Relaxed surfaces of Y2Mn3Si (R-3m)

Miller indices refer to the conventional cell with roughly a = 5.5 Å, c = 11.9 Å. A slab's termination, or an adsorbate's site, needn't be the most stable one. Unless it was free, the lattice is the bulk crystal's, which may come from another functional.

A (0001) slab (18 Mn, 6 Si and 12 Y atoms, net moment 1.4 μB), relaxed in r2SCAN:
36
Lattice="5.4478 0 0 0 9.4917 0 0 0 28.6028" pbc="T T F"
Si 5.41 3.24 7.986
Y 2.756 4.503 8.131
Y 0.146 0.307 8.218
Mn 3.978 7.206 9.704
Mn 1.259 7.123 9.805
Mn 1.345 2.437 9.932
Mn 4.017 2.369 9.903
Mn 0.026 4.79 9.911
Mn 2.799 0.059 9.97
Y 2.789 4.804 11.437
Y 0.082 9.483 11.476
Si 2.68 1.619 12.095
Si 5.42 6.301 12.051
Y 0.039 3.177 12.655
Y 2.781 7.92 12.656
Mn 1.329 0.769 14.334
Mn 4.054 0.808 14.3
Mn 2.775 3.169 14.301
Mn 4.054 5.53 14.303
Mn 1.329 5.569 14.269
Mn 0.06 7.915 14.301
Y 0.039 3.161 15.948
Y 2.781 7.911 15.946
Si 2.68 4.719 16.508
Si 5.42 0.037 16.552
Y 0.082 6.347 17.127
Y 2.789 1.534 17.166
Mn 2.799 6.28 18.633
Mn 0.026 1.548 18.692
Mn 1.345 3.901 18.671
Mn 4.017 3.97 18.7
Mn 1.259 8.707 18.797
Mn 3.978 8.624 18.899
Y 0.146 6.032 20.385
Y 2.756 1.836 20.471
Si 5.41 3.098 20.617

A (0001) slab (18 Mn, 6 Si and 12 Y atoms), relaxed in r2SCAN with the first 16 atoms held:
36
Lattice="5.4478 0 0 0 9.4917 0 0 0 28.0501" pbc="T T F"
Y 2.761 1.577 11.532
Y 0.037 6.323 11.532
Si 5.396 3.166 12.084
Si 2.672 7.912 12.084
Y 0.037 0.009 12.637
Y 2.761 4.755 12.637
Mn 2.775 0.003 14.301
Mn 1.325 2.4 14.291
Mn 4.049 2.352 14.312
Mn 0.051 4.749 14.301
Mn 1.325 7.098 14.312
Mn 4.049 7.146 14.291
Y 2.761 4.743 15.966
Y 0.037 9.489 15.966
Si 2.672 1.586 16.519
Si 5.396 6.332 16.519
Si 5.345 0.064 8.031
Si 2.621 4.81 8.031
Y 2.787 1.641 8.156
Y 0.063 6.387 8.156
Mn 1.252 3.943 9.9
Mn 4.058 3.993 9.912
Mn 1.334 8.739 9.912
Mn 3.976 8.689 9.9
Mn 0.041 1.593 9.959
Mn 2.764 6.339 9.959
Y 0.067 3.158 17.128
Y 2.791 7.904 17.128
Mn 3.988 0.813 18.749
Mn 2.762 3.13 18.675
Mn 1.264 5.558 18.749
Mn 0.038 7.875 18.675
Mn 1.284 0.72 18.798
Mn 4.008 5.466 18.798
Y 0.118 3.121 20.33
Y 2.842 7.866 20.33

A (10-17) slab (36 Mn, 12 Si and 24 Y atoms, net moment 2.1 μB), relaxed in r2SCAN:
72
Lattice="5.4478 0 0 0 23.8529 0 0 0 25.887" pbc="T T F"
Mn 2.713 3.984 7.699
Y 0.134 20.999 8.004
Y 2.841 9.114 8.058
Mn 1.264 6.165 8.614
Mn 1.262 17.966 8.644
Mn 4.01 18.026 8.567
Mn 3.991 6.059 8.656
Si 5.444 0.039 8.828
Si 2.706 12.037 8.865
Y 5.445 3.154 9.075
Y 2.656 15.123 9.193
Y 2.779 1.095 9.404
Mn 0.048 8.248 9.615
Y 0.042 13.019 9.562
Mn 2.811 20.123 9.56
Si 5.358 16.267 10.239
Si 2.623 4.446 10.35
Mn 1.294 10.411 10.348
Mn 4.031 22.302 10.287
Mn 1.326 22.352 10.343
Mn 4.008 10.461 10.404
Y 0.078 19.528 10.945
Y 2.775 7.636 10.989
Mn 0.012 0.701 11.205
Mn 2.725 12.65 11.255
Y 0.032 5.692 11.439
Y 2.788 17.603 11.424
Mn 3.992 2.889 11.947
Mn 1.297 2.839 11.954
Mn 1.268 14.834 11.974
Mn 4.033 14.76 12
Si 2.69 20.788 12.101
Si 5.404 8.875 12.156
Y 2.755 0.055 12.619
Y 0.027 11.982 12.716
Mn 2.74 5.051 12.944
Mn 0.042 16.977 12.944
Y 0.027 21.972 13.171
Y 2.755 10.047 13.268
Si 5.404 1.227 13.731
Si 2.69 13.167 13.786
Mn 3.992 7.212 13.94
Mn 1.297 7.262 13.933
Mn 1.268 19.121 13.913
Mn 4.033 19.195 13.887
Y 0.032 4.409 14.448
Y 2.788 16.352 14.463
Mn 2.725 21.304 14.632
Mn 0.012 9.401 14.682
Y 2.775 2.466 14.898
Y 0.078 14.427 14.942
Si 2.623 5.656 15.537
Mn 1.326 11.603 15.544
Mn 1.294 23.544 15.539
Mn 4.008 23.494 15.483
Mn 4.031 11.653 15.6
Si 5.358 17.688 15.648
Mn 0.048 1.854 16.272
Mn 2.811 13.832 16.327
Y 0.042 20.935 16.325
Y 2.779 9.006 16.483
Y 2.656 18.832 16.694
Y 5.445 6.947 16.812
Si 2.706 21.918 17.022
Si 5.444 10.063 17.059
Mn 3.991 4.043 17.231
Mn 1.262 15.988 17.243
Mn 1.264 3.936 17.273
Mn 4.01 15.928 17.32
Y 2.841 0.988 17.829
Y 0.134 12.955 17.883
Mn 2.713 6.117 18.188
